Relaxed crystal structures

YVO3 (Pnma), relaxed in HSEsol:
{"group": "Pnma", "cell": {"a": 5.613, "b": 7.454, "c": 5.212}, "sites": [["Y", "4c", 0.0718, 0.25, 0.4806], ["V", "4a", 0, 0, 0], ["O", "4c", 0.4596, 0.25, 0.6108], ["O", "8d", 0.1892, 0.5559, 0.6947]]}
